Relaxed surfaces of GaAl3As4 (I-42m)

Miller indices refer to the conventional cell with roughly a = 5.7 Å, c = 11.4 Å. A slab's termination, or an adsorbate's site, needn't be the most stable one. Unless it was free, the lattice is the bulk crystal's, which may come from another functional.

A (110) slab (9 Al, 12 As and 3 Ga atoms), relaxed in r2SCAN with the first 8 atoms held:
24
Lattice="6.9516 0 0 -2.3174 6.554 0 0 0 23.9747" pbc="T T F"
Ga 0 0 10.983
As -0.001 2.46 10.983
Al 2.317 3.277 10.983
As 2.315 5.735 10.983
Al 3.476 0 12.99
As 3.478 2.456 12.989
Al -1.159 3.277 12.99
As -1.157 5.733 12.991
As -0.12 2.543 6.766
As 2.196 5.819 6.766
Al 6.629 0.228 7.445
Ga 1.994 3.505 7.433
Al -1.124 3.248 8.905
Al 1.197 6.53 8.905
As 3.507 2.436 8.99
As -1.123 5.709 8.988
As 0.021 2.437 14.992
As 2.344 5.722 14.992
Ga 2.348 3.255 15.064
Al -2.279 6.527 15.071
Al 3.15 0.233 16.55
Al 5.464 3.506 16.55
As 3.345 2.55 17.215
As -1.279 5.82 17.208

A (102) slab (18 Al, 24 As and 6 Ga atoms), relaxed in r2SCAN:
48
Lattice="5.6759 0 0 0 16.0541 0 0 0 23.978" pbc="T T F"
As 1.34 8.028 6.746
As 1.357 0.005 6.754
As 1.357 4.009 6.764
As 1.358 12.042 6.758
Al 2.51 6.029 7.44
Al 2.512 10.029 7.433
Al 2.512 14.048 7.449
Ga 2.522 2.005 7.452
Al 0.112 -0.001 8.88
Al 0.106 4.018 8.884
Ga 0.11 8.028 8.89
Al 0.112 12.04 8.876
As 4.37 2.008 9.019
As 4.358 6.021 9.002
As 4.36 10.035 9
As 4.369 14.046 8.997
As 1.496 0.002 10.945
As 1.497 4.014 10.945
As 1.493 12.039 10.942
Al 2.928 2.008 11.029
Al 2.929 6.02 11.027
As 1.501 8.027 10.956
Al 2.928 10.035 11.021
Ga 2.929 14.047 11.024
Al 0.09 0 12.949
As 4.334 2.005 13.033
Ga 0.091 4.014 12.954
As 4.331 6.022 13.036
Al 0.09 8.026 12.957
As 4.339 10.034 13.022
Al 0.091 12.041 12.951
As 4.335 14.047 13.033
As 1.532 -0.001 14.959
As 1.531 4.015 14.981
As 1.522 8.026 14.978
As 1.521 12.04 14.976
Al 2.95 2.009 15.098
Al 2.95 6.021 15.102
Ga 2.948 10.034 15.088
Al 2.944 14.044 15.094
Ga 5.36 0.002 16.526
Al 5.35 4.013 16.529
Al 5.35 8.033 16.545
Al 5.348 12.033 16.538
As 4.195 2.002 17.224
As 4.196 6.02 17.22
As 4.178 10.034 17.232
As 4.195 14.052 17.214

A (211) slab (15 Al, 20 As and 5 Ga atoms), relaxed in r2SCAN with the first 14 atoms held:
40
Lattice="6.9516 0 0 0.0003 10.6187 0 0 0 26.0154" pbc="T T F"
As 5.795 3.036 10.995
Al 0 9.102 11.305
As 4.633 9.858 11.614
Al 5.793 5.309 11.924
As 3.478 6.069 12.235
Ga 4.635 1.517 12.544
As 2.315 2.275 12.853
Al 3.476 8.343 13.163
As 1.161 9.103 13.472
Al 2.317 4.551 13.782
As 6.951 5.307 14.091
Al 1.159 0.759 14.401
As 5.795 1.518 14.713
Ga 0 7.585 15.021
As 5.589 4.594 7.048
As 4.454 0.729 7.664
Al 0.534 3.352 7.74
Ga 6.771 0.961 8.081
As 3.344 7.623 8.301
Al 5.42 6.466 8.526
Al 4.596 2.972 8.687
As 2.356 3.845 9.223
Al 3.583 9.824 9.356
As 1.227 10.566 9.801
Ga 2.373 6.177 9.998
As 0.014 6.832 10.384
Al 1.176 2.247 10.701
As 4.656 8.394 15.257
Al 5.839 3.773 15.701
As 3.531 4.626 16.005
Al 4.679 10.577 16.343
As 2.29 0.819 16.656
Al 3.694 6.944 16.917
Ga 1.927 3.212 17.124
As 1.357 7.594 17.145
Al 0.726 9.843 17.663
As 6.739 3.758 18.041
Al 6.669 6.194 18.165
As 5.505 9.983 18.652
As 4.868 7.559 19.02

A (103) slab (24 Al, 32 As and 8 Ga atoms), relaxed in r2SCAN with the first 22 atoms held:
64
Lattice="10.6187 0 0 3.0339 10.9389 0 0 0 26.5339" pbc="T T F"
As 4.55 0.212 11.298
As 6.066 5.681 11.298
Ga 7.585 3.786 11.693
Ga 9.102 9.256 11.693
As 9.862 4.628 12.088
As 11.379 10.098 12.088
Al 0.759 2.735 12.48
Al 2.276 8.204 12.48
As 3.033 3.576 12.871
As 4.55 9.045 12.871
Al 4.551 1.683 13.267
Al 6.068 7.152 13.267
As 6.827 2.523 13.663
As 8.344 7.993 13.663
Al 8.344 0.631 14.054
Al 9.86 6.1 14.054
As 10.617 1.474 14.446
As 12.134 6.943 14.446
Ga 3.034 5.049 14.841
Ga 4.551 10.518 14.841
As 3.795 0.421 15.236
As 5.312 5.89 15.236
As 6.896 6.064 7.137
As 8.449 10.773 7.118
Al 7.392 8.612 7.525
As 10.759 4.633 7.926
As 12.372 10.074 7.966
Al 8.383 4.333 8.137
Al 10.09 9.489 8.254
As 3.866 3.423 8.672
As 5.33 8.9 8.91
Ga 1.54 2.952 8.954
Ga 2.982 8.313 8.988
Al 5.185 1.394 9.192
Al 6.674 6.884 9.385
As 7.512 2.416 9.566
As 9.082 7.793 9.735
Al 9.073 0.492 10.048
Al 10.614 5.85 10.048
As 0.739 1.266 10.515
As 2.283 6.639 10.559
Al 3.846 4.687 10.791
Al 5.332 10.329 10.909
Al 8.323 9.483 15.631
Al 6.712 3.905 15.739
As 9.059 4.784 15.99
As 10.626 10.285 16.009
Al 10.67 2.98 16.491
Al 12.13 8.389 16.481
As 3.841 9.236 16.806
As 2.373 3.849 16.958
Al 5.452 7.206 17.165
Al 3.829 1.77 17.333
Ga 7.717 1.238 17.525
Ga 9.393 6.54 17.602
As 7.642 8.245 17.644
As 5.991 2.838 17.846
Al 0.782 0.294 18.27
Al 2.651 5.92 18.397
As 9.757 1.966 18.551
As 11.377 7.408 18.626
Al 5.699 9.098 18.987
As 2.854 0.549 19.407
As 4.798 6.654 19.41
